Relaxed structures from a DFT study of an O vacancy near the interface of SiO2 on Si(110)

They can include metastable forms and reference structures, such as a clean host or a free molecule. Learned potentials proposed many of the starting structures, and made any amorphous part.

A periodic cell (H6O72Si152), relaxed in r2SCAN:
230
Lattice="10.8886 0 0 0 11.5491 0 -0.1241 0.8352 31.0585" pbc="T T T"
Si 1.518 4.1 0.511
Si 8.145 9.931 0.482
Si 1.548 0.331 0.646
Si 7.915 2.154 0.568
Si 7.965 6.071 0.588
Si 6.647 0.176 0.715
Si 2.931 2.223 0.734
Si 2.909 6.014 0.67
Si 1.507 7.87 0.665
Si 2.75 9.867 0.677
Si 6.675 4.13 0.825
Si 6.727 8.062 0.758
Si 9.509 2.192 2.375
Si 0.033 4.11 2.399
Si 9.532 6.039 2.397
Si 9.556 9.909 2.415
Si 0.03 0.298 2.472
Si 0.01 7.957 2.49
Si 5.397 0.228 2.682
Si 4.097 2.192 2.739
Si 4.127 6.036 2.665
Si 5.44 7.997 2.704
Si 4.031 9.874 2.651
Si 5.43 4.106 2.767
Si 8.207 2.185 4.402
Si 1.314 4.12 4.422
Si 8.211 6.04 4.411
Si 8.217 9.895 4.413
Si 1.31 0.27 4.477
Si 6.844 0.258 4.51
Si 2.675 6.047 4.499
Si 1.309 7.966 4.478
Si 6.859 7.972 4.541
Si 2.66 9.89 4.531
Si 2.661 2.191 4.558
Si 6.869 4.113 4.568
Si -0.016 0.265 6.418
Si 5.445 0.266 6.418
Si 4.074 2.193 6.44
Si 9.521 2.188 6.371
Si -0.015 4.119 6.376
Si 5.445 4.118 6.444
Si 4.072 6.042 6.408
Si 9.518 6.044 6.38
Si -0.017 7.965 6.42
Si 5.446 7.967 6.435
Si 4.071 9.891 6.425
Si 9.52 9.891 6.389
Si 1.355 0.264 8.34
Si 6.785 0.266 8.348
Si 8.147 2.193 8.303
Si 1.351 4.117 8.309
Si 2.717 6.043 8.337
Si 8.145 6.044 8.311
Si 1.355 7.966 8.343
Si 8.146 9.89 8.319
Si 2.715 2.192 8.357
Si 6.786 4.118 8.368
Si 6.782 7.967 8.369
Si 2.72 9.89 8.361
Si 9.508 2.19 10.232
Si -0.021 4.12 10.233
Si 9.507 6.047 10.237
Si 9.511 9.888 10.249
Si 4.062 2.191 10.285
Si 5.423 4.118 10.287
Si 4.064 6.045 10.271
Si -0.012 7.968 10.271
Si 5.428 7.969 10.304
Si 4.064 9.89 10.301
Si -0.018 11.813 10.26
Si 5.425 11.814 10.276
Si 2.68 2.19 12.192
Si 8.143 2.188 12.16
Si 1.329 4.125 12.167
Si 6.787 4.12 12.202
Si 2.697 6.048 12.188
Si 8.147 6.048 12.168
Si 1.333 7.971 12.219
Si 6.785 7.977 12.236
Si 2.699 9.893 12.232
Si 8.159 9.889 12.186
Si 1.327 11.807 12.2
Si 6.788 11.804 12.193
Si 4.063 2.175 14.091
Si 9.513 2.184 14.07
Si -0.032 4.116 14.09
Si 5.405 4.107 14.114
Si 4.075 6.064 14.099
Si 9.494 6.054 14.093
Si 9.49 9.885 14.135
Si -0.028 11.808 14.132
Si 5.415 11.814 14.112
Si -0.026 7.971 14.158
Si 5.414 7.988 14.174
Si 4.032 9.897 14.19
Si 1.446 4.099 15.924
Si 2.759 2.157 16.033
Si 8.197 2.191 16.004
Si 6.773 4.087 16.023
Si 8.063 6.045 15.962
Si 2.702 6.061 15.996
Si 8.069 9.9 16.028
Si 6.767 11.846 16.034
Si 1.287 7.965 16.13
Si 2.663 9.893 16.149
Si 1.311 11.841 16.079
Si 6.695 7.982 16.163
Si 0.157 4.184 17.824
Si 9.484 5.929 17.79
Si 9.616 2.324 17.911
Si 4.013 5.977 17.935
Si 9.394 9.962 17.946
Si 4.102 2.177 17.98
Si 5.439 4.104 17.974
Si 10.66 7.958 17.981
Si -0.063 11.815 18.019
Si 5.441 11.793 17.985
Si 5.266 7.932 18.13
Si 3.973 9.967 18.145
O 8.585 2.757 19.13
O 8.583 5.505 19.116
H 3.193 2.19 19.167
O 0.984 4.324 19.261
O 3.077 5.934 19.288
O 8.517 10.103 19.346
O 6.416 11.72 19.314
O 6.352 4.125 19.355
O 0.842 11.597 19.383
O 3.101 10.259 19.532
O 6.062 7.658 19.568
Si 7.932 4.134 19.696
Si 1.885 5.316 20.179
Si 7.402 10.848 20.249
Si 0.254 7.902 20.266
Si 1.738 10.642 20.339
O 1.016 6.549 20.761
O 1.015 9.254 20.752
H 9.816 7.911 20.913
Si 6.078 8.175 21.095
O 6.615 9.701 21.075
O 8.218 4.124 21.261
O 8.041 11.871 21.327
O 2.48 4.49 21.42
O 1.913 11.428 21.732
O 4.604 8.192 21.78
O 6.967 7.2 22.053
O 3.06 2.078 22.345
O 4.915 3.952 22.363
Si 3.318 3.669 22.501
Si 8.673 4.574 22.725
Si 7.657 0.801 22.827
O 6.553 1.972 22.836
O 9.143 6.132 22.806
Si 2.053 0.959 22.928
O 9.922 3.686 23.208
Si 8.062 7.257 23.261
O 0.668 1.657 23.397
Si 6.027 3.383 23.411
Si 4.423 8.312 23.388
O 8.394 8.848 23.45
O 8.997 1.248 23.587
O 7.323 4.336 23.611
O 6.997 11.129 23.62
O 3.197 9.285 23.736
H 0.37 9.569 23.911
Si 10.182 2.273 23.953
O 2.863 4.034 24.022
O 4.063 6.845 23.996
O 5.801 8.883 24.037
Si 7.207 9.671 24.238
O 2.644 11.755 24.237
O 0.779 9.893 24.715
Si 2.362 10.235 24.747
O 5.253 3.253 24.843
O 7.739 6.832 24.811
Si 3.79 3.773 25.337
Si 3.547 6.692 25.533
O 10.135 2.539 25.559
O 1.96 7.012 25.644
O 10.228 7.103 25.828
O 7.577 9.857 25.803
O 8.981 4.854 26.05
Si 8.751 6.454 26.023
O 3.893 5.21 26.09
O 3.102 2.654 26.271
O 2.836 10.02 26.283
O 4.344 7.83 26.351
H 6.771 12.206 26.386
Si 9.429 3.447 26.702
Si 0.718 7.098 26.674
Si 6.781 10.823 26.857
Si 4.044 9.263 27.049
O 5.281 10.266 26.956
O 8.111 2.761 27.358
O 8.127 7.027 27.396
O 1.193 1.317 27.643
O 0.791 8.405 27.609
Si 2.507 2.268 27.718
O 0.841 5.851 27.687
O 10.411 3.672 27.971
O 7.402 10.751 28.351
O 2.099 3.652 28.461
O 3.628 1.482 28.593
Si 0.744 4.529 28.584
O 7.274 4.927 28.601
O 3.805 8.87 28.605
Si 7.394 3.332 28.696
Si 7.385 6.519 28.73
O 9.697 11.995 28.688
O 5.882 2.779 28.756
O 5.897 7.156 28.821
Si 0.288 9.175 28.917
O 9.573 9.406 28.886
Si 0.419 12.122 28.86
O 1.02 10.621 28.975
Si 8.748 10.765 29.23
Si 4.743 2.044 29.623
Si 4.733 7.976 29.597
O 8.256 2.937 30.024
O 8.289 6.887 30.037
O 0.532 4.895 30.147
O 0.658 1.363 30.249
O 0.615 8.4 30.289
O 3.766 6.949 30.393
O 5.466 0.884 30.489
O 3.995 3.061 30.636
O 5.473 8.987 30.615
H 3.539 10.714 30.573
H 5.587 5.028 30.755

A periodic cell (H6O72Si152), relaxed in r2SCAN:
230
Lattice="10.8886 0 0 0 11.5491 0 -0.1241 0.8352 31.0585" pbc="T T T"
Si 1.534 4.106 0.541
Si 8.159 9.938 0.508
Si 7.93 2.164 0.589
Si 7.98 6.08 0.616
Si 6.663 0.185 0.739
Si 1.56 0.337 0.672
Si 2.925 6.021 0.694
Si 1.521 7.877 0.699
Si 2.763 9.874 0.704
Si 2.946 2.228 0.759
Si 6.741 8.07 0.786
Si 6.689 4.138 0.851
Si 9.523 2.2 2.398
Si 0.048 4.118 2.427
Si 9.546 6.047 2.425
Si 9.571 9.916 2.442
Si 0.044 0.306 2.498
Si 0.024 7.964 2.522
Si 5.412 0.236 2.706
Si 4.14 6.043 2.69
Si 5.454 8.005 2.731
Si 4.046 9.882 2.676
Si 4.111 2.198 2.764
Si 5.443 4.114 2.792
Si 8.221 2.193 4.427
Si 8.225 6.047 4.438
Si 8.231 9.903 4.44
Si 1.323 0.278 4.503
Si 6.858 0.266 4.536
Si 1.328 4.127 4.45
Si 2.689 6.055 4.526
Si 1.324 7.974 4.508
Si 2.675 2.199 4.584
Si 6.882 4.12 4.594
Si 6.873 7.98 4.568
Si 2.675 9.898 4.557
Si -0.003 0.273 6.444
Si 5.459 0.274 6.444
Si 9.534 2.196 6.396
Si -0.002 4.127 6.403
Si 4.086 6.05 6.435
Si 9.532 6.052 6.408
Si -0.003 7.973 6.449
Si 9.533 9.899 6.416
Si 4.088 2.201 6.466
Si 5.459 4.125 6.471
Si 5.459 7.976 6.462
Si 4.085 9.899 6.451
Si 8.161 2.201 8.329
Si 1.365 4.125 8.336
Si 8.159 6.052 8.338
Si 8.159 9.898 8.346
Si 1.368 0.272 8.367
Si 6.799 0.274 8.375
Si 2.728 2.2 8.383
Si 6.799 4.126 8.394
Si 2.731 6.051 8.363
Si 1.368 7.974 8.371
Si 6.795 7.975 8.396
Si 2.733 9.898 8.387
Si 4.075 2.199 10.311
Si 9.521 2.198 10.258
Si -0.008 4.129 10.259
Si 5.436 4.126 10.314
Si 4.078 6.053 10.297
Si 9.52 6.055 10.264
Si 0.002 7.976 10.298
Si 5.441 7.977 10.33
Si 4.077 9.898 10.326
Si 9.524 9.896 10.276
Si -0.005 11.821 10.286
Si 5.438 11.823 10.302
Si 2.693 2.198 12.219
Si 8.155 2.196 12.186
Si 1.343 4.133 12.193
Si 6.799 4.128 12.229
Si 2.711 6.056 12.215
Si 8.16 6.056 12.195
Si 1.346 7.98 12.246
Si 8.172 9.897 12.213
Si 1.34 11.815 12.226
Si 6.801 11.812 12.219
Si 6.798 7.985 12.263
Si 2.713 9.901 12.258
Si 4.076 2.183 14.117
Si 9.527 2.193 14.095
Si -0.019 4.125 14.116
Si 5.417 4.115 14.141
Si 4.088 6.072 14.127
Si 9.508 6.062 14.12
Si 5.428 11.823 14.138
Si -0.013 7.98 14.185
Si 5.427 7.996 14.201
Si 4.045 9.905 14.215
Si 9.503 9.893 14.162
Si -0.015 11.816 14.158
Si 8.212 2.201 16.029
Si 1.459 4.108 15.951
Si 6.786 4.096 16.049
Si 2.714 6.069 16.023
Si 8.076 6.053 15.989
Si 2.771 2.165 16.059
Si 8.084 9.909 16.056
Si 1.323 11.849 16.105
Si 6.785 11.855 16.057
Si 1.298 7.973 16.159
Si 6.709 7.99 16.191
Si 2.674 9.901 16.172
Si 9.496 5.937 17.818
Si 9.63 2.331 17.938
Si 0.17 4.192 17.852
Si 4.116 2.184 18.006
Si 5.451 4.111 18
Si 4.025 5.985 17.963
Si 10.671 7.965 18.012
Si 9.408 9.97 17.976
Si -0.049 11.823 18.046
Si 5.458 11.803 18.005
Si 5.278 7.94 18.157
Si 3.992 9.979 18.162
O 8.595 5.512 19.144
H 3.209 2.195 19.194
O 8.599 2.764 19.157
O 0.998 4.332 19.288
O 3.09 5.942 19.316
O 6.427 11.726 19.338
O 6.365 4.132 19.381
O 8.528 10.112 19.374
O 0.863 11.61 19.404
O 3.13 10.283 19.55
O 6.066 7.668 19.599
Si 7.945 4.14 19.724
Si 1.897 5.325 20.206
Si 0.273 7.916 20.297
Si 7.412 10.857 20.277
Si 1.765 10.656 20.36
O 1.027 6.556 20.789
O 1.054 9.261 20.756
H 9.839 7.937 20.95
Si 6.08 8.187 21.126
O 6.625 9.71 21.104
O 8.228 4.129 21.29
O 2.491 4.5 21.448
O 8.045 11.884 21.353
O 1.952 11.448 21.745
O 4.606 8.21 21.81
O 6.963 7.207 22.087
O 3.077 2.091 22.383
O 4.926 3.97 22.396
Si 3.329 3.681 22.532
Si 8.685 4.583 22.751
O 9.148 6.144 22.829
Si 7.665 0.815 22.853
O 6.556 1.983 22.864
Si 2.064 0.967 22.95
O 9.937 3.704 23.238
Si 8.065 7.265 23.288
O 0.68 1.673 23.411
Si 6.037 3.396 23.441
Si 4.423 8.325 23.418
O 8.393 8.854 23.482
O 9.001 1.271 23.612
O 7.336 4.345 23.642
O 7.005 11.143 23.649
O 3.187 9.28 23.778
Si 10.196 2.283 23.974
O 4.07 6.854 24.026
O 2.872 4.052 24.052
O 5.8 8.9 24.068
Si 7.209 9.684 24.264
O 2.654 11.772 24.267
H 0.345 9.194 24.6
O 0.759 10.059 24.617
O 7.757 6.838 24.843
Si 2.356 10.256 24.768
O 5.263 3.27 24.874
Si 3.797 3.785 25.365
O 10.152 2.547 25.583
Si 3.559 6.703 25.562
O 1.968 7.034 25.681
O 7.581 9.866 25.831
O 10.252 7.142 25.854
O 9.033 4.877 26.085
O 3.893 5.221 26.124
Si 8.775 6.471 26.051
O 3.112 2.663 26.299
O 2.833 10.01 26.304
O 4.36 7.837 26.381
H 6.782 12.219 26.415
Si 9.449 3.453 26.727
Si 0.735 7.088 26.723
Si 6.786 10.834 26.883
O 5.282 10.285 26.977
Si 4.052 9.272 27.072
O 8.119 2.782 27.372
O 8.155 7.04 27.427
O 1.209 1.315 27.67
Si 2.522 2.267 27.745
O 0.845 5.833 27.713
O 0.803 8.398 27.653
O 10.423 3.656 28.007
O 7.409 10.756 28.377
O 2.112 3.647 28.497
O 3.645 1.483 28.618
Si 0.753 4.514 28.621
O 7.285 4.941 28.621
O 3.819 8.88 28.63
Si 7.405 3.346 28.715
O 9.707 12 28.711
O 5.893 2.79 28.777
Si 7.403 6.532 28.757
O 5.917 7.173 28.845
O 9.58 9.412 28.909
Si 0.429 12.126 28.886
Si 0.294 9.18 28.955
O 1.028 10.624 29.004
Si 8.756 10.772 29.254
Si 4.759 2.051 29.647
Si 4.749 7.988 29.621
O 8.267 2.95 30.042
O 8.306 6.893 30.065
O 0.543 4.896 30.179
O 0.667 1.367 30.275
O 0.614 8.408 30.329
O 3.781 6.959 30.415
O 5.485 0.892 30.511
O 5.486 8.997 30.643
H 3.55 10.72 30.597
O 4.009 3.066 30.66
H 5.604 5.039 30.778

A periodic cell (H6O72Si152, charge +2), relaxed in HSE06:
230
Lattice="10.8886 0 0 0 11.5491 0 -0.1241 0.8352 31.0585" pbc="T T T"
Si 1.309 0.238 0.396
Si 1.441 4.053 0.462
Si 2.774 2.11 0.639
Si 7.883 2.132 0.593
Si 2.742 6.017 0.623
Si 7.908 5.98 0.63
Si 1.28 7.864 0.57
Si 2.59 9.825 0.609
Si 6.572 0.188 0.77
Si 6.572 4.066 0.815
Si 6.597 7.899 0.883
Si 7.809 9.832 1.143
Si 10.845 0.282 2.4
Si 9.426 2.16 2.411
Si 10.857 4.062 2.385
Si 9.448 5.978 2.438
Si 10.825 7.879 2.518
Si 3.949 5.994 2.648
Si 3.884 9.845 2.606
Si 9.548 9.866 2.622
Si 5.269 0.186 2.725
Si 3.929 2.13 2.684
Si 5.274 4.058 2.724
Si 5.258 7.946 2.791
Si 1.23 0.242 4.44
Si 8.107 2.164 4.418
Si 1.228 4.078 4.428
Si 8.103 5.989 4.426
Si 6.743 0.239 4.54
Si 6.731 4.075 4.541
Si 2.586 5.998 4.541
Si 1.243 7.922 4.498
Si 2.576 9.86 4.535
Si 8.092 9.862 4.542
Si 2.582 2.151 4.568
Si 6.751 7.927 4.579
Si 10.797 0.246 6.399
Si 4.002 2.17 6.45
Si 9.436 2.166 6.382
Si 10.795 4.088 6.386
Si 4.004 6.008 6.434
Si 9.435 6.012 6.388
Si 10.798 7.93 6.437
Si 4 9.868 6.43
Si 5.367 0.244 6.454
Si 5.374 4.088 6.46
Si 5.364 7.938 6.481
Si 9.459 9.864 6.46
Si 1.296 0.251 8.328
Si 8.093 2.175 8.328
Si 1.29 4.1 8.317
Si 8.09 6.025 8.331
Si 6.731 0.252 8.372
Si 2.653 2.177 8.369
Si 6.734 4.099 8.376
Si 2.658 6.022 8.362
Si 1.301 7.946 8.353
Si 6.729 7.948 8.399
Si 2.658 9.875 8.369
Si 8.084 9.873 8.374
Si 9.473 2.183 10.246
Si 9.471 6.04 10.245
Si 4.021 2.185 10.29
Si 5.384 4.109 10.301
Si 10.828 4.114 10.251
Si 4.027 6.036 10.286
Si 5.385 7.962 10.334
Si 10.841 7.959 10.288
Si 4.024 9.884 10.305
Si 9.481 9.88 10.278
Si 5.382 11.808 10.297
Si 10.835 11.807 10.267
Si 2.657 2.194 12.203
Si 8.123 2.191 12.178
Si 1.311 4.129 12.177
Si 6.769 4.123 12.208
Si 2.678 6.05 12.209
Si 8.124 6.052 12.176
Si 1.317 7.973 12.227
Si 2.679 9.895 12.245
Si 8.137 9.892 12.21
Si 1.31 11.81 12.204
Si 6.769 11.808 12.203
Si 6.766 7.981 12.258
Si 4.064 2.19 14.089
Si 9.514 2.199 14.08
Si -0.034 4.134 14.106
Si 5.403 4.12 14.126
Si 4.078 6.078 14.111
Si 9.492 6.069 14.088
Si 9.491 9.896 14.144
Si -0.031 11.821 14.143
Si 5.41 11.827 14.123
Si -0.027 7.983 14.169
Si 5.413 8.002 14.206
Si 4.032 9.909 14.197
Si 1.469 4.13 15.931
Si 2.774 2.184 16.032
Si 8.211 2.213 16.018
Si 6.791 4.109 16.026
Si 2.731 6.089 16.02
Si 8.077 6.069 15.959
Si 8.08 9.921 16.035
Si 6.783 11.867 16.033
Si 1.306 7.986 16.135
Si 1.334 11.867 16.079
Si 6.71 8.003 16.199
Si 2.676 9.916 16.157
Si 0.19 4.22 17.836
Si 9.516 5.965 17.773
Si 9.651 2.359 17.915
Si 9.438 10.004 17.93
Si 4.126 2.21 17.973
Si 5.477 4.127 17.987
Si 4.063 6.009 17.962
Si 10.687 7.992 17.988
Si 5.462 11.829 17.982
Si -0.023 11.853 18.023
Si 5.3 7.974 18.194
Si 3.998 10.002 18.153
O 8.589 5.551 19.082
H 3.217 2.217 19.158
O 8.641 2.798 19.15
O 1.016 4.362 19.274
O 3.124 5.951 19.308
O 8.567 10.175 19.332
O 6.445 11.772 19.311
O 6.397 4.136 19.367
O 0.868 11.631 19.398
O 3.133 10.303 19.544
Si 7.979 4.178 19.683
O 6.062 7.758 19.672
Si 1.927 5.343 20.187
Si 7.471 10.939 20.222
Si 0.308 7.935 20.271
Si 1.772 10.681 20.345
O 1.071 6.584 20.771
O 1.061 9.291 20.768
H 9.877 7.944 20.936
O 6.745 9.818 21.129
O 8.315 4.225 21.245
Si 6.197 8.31 21.172
O 8.108 11.956 21.309
O 2.536 4.517 21.431
O 1.955 11.462 21.754
O 4.802 8.388 21.991
O 7.13 7.398 22.156
O 3.16 2.105 22.343
O 5.003 3.983 22.352
Si 3.404 3.698 22.484
Si 8.77 4.651 22.707
Si 7.778 0.875 22.806
Si 2.13 1.01 22.92
O 6.641 2.001 22.869
O 9.249 6.203 22.865
O 10.018 3.775 23.211
O 0.781 1.756 23.414
Si 6.127 3.437 23.39
Si 8.199 7.324 23.364
O 9.135 1.315 23.516
O 7.418 4.39 23.584
Si 4.665 8.439 23.591
O 8.62 8.894 23.721
O 7.222 11.211 23.728
Si 10.28 2.356 23.927
H 0.552 9.617 23.911
O 2.985 4.067 24.019
O 3.444 9.393 23.967
O 4.288 6.946 24.102
O 6.04 9.012 24.339
O 2.697 11.826 24.26
Si 7.452 9.794 24.378
O 5.386 3.309 24.838
O 0.915 9.883 24.757
Si 2.47 10.334 24.833
O 7.8 6.829 24.869
Si 3.919 3.807 25.319
O 10.14 2.553 25.539
Si 3.585 6.682 25.538
O 1.974 6.897 25.527
O 10.236 7.074 25.935
O 3.988 5.226 26.101
Si 8.76 6.412 26.103
O 7.883 10.3 26.056
O 8.992 4.826 26.164
H 6.248 0.838 26.346
O 3.286 2.677 26.273
O 2.882 10.168 26.403
O 4.205 7.825 26.482
Si 0.797 6.915 26.629
Si 9.435 3.384 26.726
Si 6.549 11.093 26.939
O 5.369 10.08 27.012
Si 3.981 9.258 27.149
O 8.105 2.714 27.391
O 8.059 7.004 27.433
O 1.408 1.216 27.458
O 0.919 5.578 27.502
Si 8.894 10.595 27.583
Si 2.656 2.211 27.665
O 1.004 8.107 27.701
O 9.924 11.816 27.662
O 10.438 3.491 27.992
O 9.594 9.293 28.159
O 7.502 11.078 28.259
O 3.744 1.388 28.546
O 2.134 3.492 28.505
Si 0.779 4.373 28.541
Si 0.46 11.986 28.487
Si 7.41 3.301 28.74
O 7.283 4.894 28.652
O 3.797 8.931 28.712
Si 0.246 9.062 28.73
O 0.994 10.485 28.722
O 5.904 2.746 28.827
Si 7.322 6.488 28.77
O 5.824 7.104 28.854
Si 4.687 7.943 29.647
Si 4.759 1.982 29.652
O 0.374 1.107 29.971
O 8.265 2.899 30.067
O 0.524 4.868 30.057
O 8.203 6.906 30.077
O 0.207 8.549 30.254
O 3.679 6.941 30.408
H 3.421 10.643 30.54
O 5.473 12.358 30.509
O 3.934 2.943 30.645
H 5.534 4.973 30.707
O 5.455 8.922 30.673

A periodic cell (H6O72Si152, charge +1, net moment 1 μB), relaxed in HSE06:
230
Lattice="10.8886 0 0 0 11.5491 0 -0.1241 0.8352 31.0585" pbc="T T T"
Si 1.312 0.238 0.426
Si 1.45 4.052 0.482
Si 7.868 2.109 0.607
Si 2.75 6.018 0.64
Si 7.892 6.004 0.642
Si 1.286 7.861 0.587
Si 2.595 9.824 0.625
Si 2.778 2.108 0.658
Si 6.609 0.129 0.772
Si 6.588 4.066 0.83
Si 8.008 9.83 0.807
Si 6.64 7.964 0.873
Si 10.831 0.255 2.413
Si 9.434 2.154 2.408
Si 10.854 4.062 2.395
Si 9.456 5.983 2.432
Si 10.812 7.905 2.519
Si 3.899 9.845 2.617
Si 9.493 9.862 2.578
Si 5.286 0.19 2.691
Si 3.941 2.122 2.697
Si 5.273 4.059 2.727
Si 3.966 6.006 2.66
Si 5.287 7.95 2.752
Si 1.229 0.24 4.44
Si 8.107 2.158 4.413
Si 1.23 4.079 4.433
Si 8.104 5.995 4.419
Si 6.747 0.226 4.522
Si 6.739 4.075 4.537
Si 2.586 6.002 4.536
Si 1.241 7.926 4.492
Si 2.577 9.862 4.531
Si 8.121 9.863 4.516
Si 2.578 2.155 4.567
Si 6.758 7.938 4.561
Si 5.374 0.243 6.438
Si 10.796 0.244 6.399
Si 4.005 2.168 6.443
Si 9.437 2.165 6.376
Si 10.792 4.091 6.384
Si 4.008 6.013 6.427
Si 9.435 6.016 6.382
Si 10.795 7.937 6.43
Si 4.003 9.869 6.425
Si 5.376 4.09 6.453
Si 5.373 7.941 6.464
Si 9.449 9.867 6.452
Si 1.298 0.253 8.325
Si 8.093 2.176 8.322
Si 1.292 4.102 8.312
Si 8.089 6.029 8.324
Si 1.3 7.949 8.345
Si 6.732 0.252 8.363
Si 2.656 2.178 8.362
Si 6.735 4.101 8.37
Si 2.661 6.025 8.354
Si 6.729 7.952 8.391
Si 2.661 9.876 8.363
Si 8.09 9.876 8.371
Si 9.474 2.184 10.241
Si 10.83 4.116 10.245
Si 9.471 6.043 10.239
Si 4.022 2.187 10.285
Si 5.385 4.112 10.295
Si 4.027 6.038 10.281
Si 5.387 7.964 10.327
Si 10.842 7.962 10.282
Si 4.024 9.886 10.301
Si 9.479 9.883 10.276
Si 5.384 11.811 10.29
Si 10.836 11.808 10.264
Si 2.658 2.196 12.199
Si 8.124 2.193 12.174
Si 1.31 4.131 12.173
Si 6.769 4.125 12.203
Si 2.679 6.052 12.205
Si 8.126 6.055 12.172
Si 1.317 7.976 12.222
Si 2.68 9.897 12.242
Si 8.14 9.894 12.209
Si 1.31 11.812 12.201
Si 6.77 11.81 12.198
Si 6.766 7.984 12.253
Si 4.063 2.192 14.086
Si 9.514 2.2 14.077
Si -0.033 4.136 14.103
Si 5.404 4.122 14.123
Si 4.077 6.08 14.108
Si 9.492 6.071 14.086
Si 9.49 9.898 14.144
Si -0.03 11.822 14.141
Si 5.411 11.829 14.118
Si -0.026 7.985 14.166
Si 5.415 8.003 14.203
Si 4.032 9.911 14.194
Si 1.469 4.131 15.93
Si 2.776 2.186 16.03
Si 8.212 2.214 16.016
Si 6.792 4.11 16.024
Si 2.733 6.09 16.019
Si 8.078 6.071 15.958
Si 8.08 9.922 16.036
Si 6.782 11.868 16.031
Si 1.307 7.987 16.133
Si 1.335 11.868 16.078
Si 6.709 8.004 16.198
Si 2.679 9.917 16.157
Si 0.191 4.22 17.834
Si 9.515 5.965 17.772
Si 9.651 2.36 17.914
Si 9.437 10.005 17.93
Si 4.128 2.211 17.972
Si 5.479 4.128 17.985
Si 4.063 6.008 17.961
Si 10.687 7.992 17.986
Si 5.464 11.83 17.98
Si -0.022 11.854 18.021
Si 5.3 7.974 18.196
Si 3.998 10.003 18.155
O 8.593 5.552 19.085
H 3.223 2.217 19.16
O 8.644 2.799 19.152
O 1.014 4.362 19.275
O 3.127 5.945 19.311
O 8.57 10.177 19.336
O 6.448 11.774 19.31
O 6.399 4.137 19.366
O 0.866 11.632 19.4
O 3.133 10.306 19.547
Si 7.982 4.179 19.685
O 6.061 7.753 19.676
Si 1.927 5.34 20.188
Si 7.47 10.939 20.224
Si 0.308 7.934 20.267
Si 1.77 10.682 20.347
O 1.073 6.584 20.769
O 1.061 9.29 20.766
H 9.88 7.941 20.937
O 6.739 9.817 21.124
O 8.315 4.226 21.247
Si 6.196 8.307 21.176
O 8.104 11.955 21.313
O 2.532 4.515 21.435
O 1.946 11.46 21.758
O 4.801 8.382 21.995
O 7.133 7.398 22.158
O 3.147 2.102 22.343
O 4.996 3.973 22.352
Si 3.397 3.694 22.489
Si 8.764 4.647 22.713
Si 7.771 0.867 22.813
Si 2.121 1.006 22.928
O 6.634 1.993 22.873
O 9.243 6.199 22.87
O 10.01 3.767 23.215
O 0.771 1.749 23.421
Si 6.119 3.429 23.394
Si 8.195 7.32 23.375
O 9.126 1.31 23.524
O 7.409 4.384 23.582
Si 4.663 8.434 23.596
O 8.617 8.889 23.73
O 7.214 11.197 23.723
Si 10.271 2.35 23.94
H 0.561 9.605 23.898
O 2.979 4.061 24.022
O 3.443 9.395 23.962
O 4.274 6.941 24.1
O 6.039 9.001 24.34
O 2.695 11.823 24.262
Si 7.45 9.789 24.397
O 0.914 9.88 24.745
O 5.376 3.304 24.839
Si 2.469 10.329 24.837
O 7.794 6.82 24.874
Si 3.91 3.801 25.328
O 10.132 2.55 25.548
Si 3.576 6.681 25.542
O 1.966 6.893 25.53
O 10.23 7.069 25.932
O 3.982 5.223 26.1
Si 8.754 6.408 26.114
O 7.871 10.295 26.056
O 8.989 4.821 26.161
H 6.243 0.834 26.332
O 3.278 2.67 26.275
O 2.876 10.16 26.404
O 4.204 7.828 26.472
Si 0.788 6.919 26.636
Si 9.43 3.384 26.741
Si 6.543 11.093 26.933
O 5.359 10.084 27.004
Si 3.978 9.254 27.158
O 8.103 2.712 27.402
O 8.056 7.004 27.439
O 1.406 1.218 27.47
O 0.912 5.59 27.517
Si 8.892 10.606 27.626
Si 2.656 2.211 27.679
O 0.995 8.126 27.688
O 9.92 11.827 27.691
O 10.441 3.498 27.996
O 9.591 9.295 28.174
O 7.485 11.089 28.257
O 2.137 3.504 28.498
Si 0.463 11.993 28.513
O 3.747 1.392 28.552
Si 0.78 4.38 28.557
O 7.277 4.892 28.632
O 3.795 8.919 28.713
Si 0.247 9.065 28.744
O 0.991 10.489 28.731
O 5.898 2.749 28.829
Si 7.405 3.302 28.754
Si 7.319 6.485 28.782
O 5.82 7.099 28.851
Si 4.764 1.977 29.67
Si 4.694 7.942 29.664
O 0.391 1.121 29.986
O 8.264 2.911 30.074
O 0.531 4.868 30.07
O 8.203 6.891 30.081
O 0.23 8.53 30.255
O 3.681 6.94 30.417
O 5.478 12.354 30.509
O 3.925 2.941 30.648
H 3.421 10.647 30.55
H 5.544 4.967 30.724
O 5.465 8.928 30.666
